Relaxed crystal structures

Lu3InS6 (Cmc21), relaxed in r2SCAN+rVV10:
{"group": "Cmc2_1", "cell": {"a": 10.494, "b": 13.088, "c": 6.473}, "sites": [["Lu", "4a", 0, 0.0946, 0], ["Lu", "8b", 0.1861, 0.4015, 0.0898], ["In", "4a", 0, 0.2967, 0.6122], ["S", "4a", 0, 0.2794, 0.2408], ["S", "4a", 0, 0.4668, 0.7875], ["S", "8b", 0.163, 0.0337, 0.2924], ["S", "8b", 0.174, 0.2257, 0.8235]]}
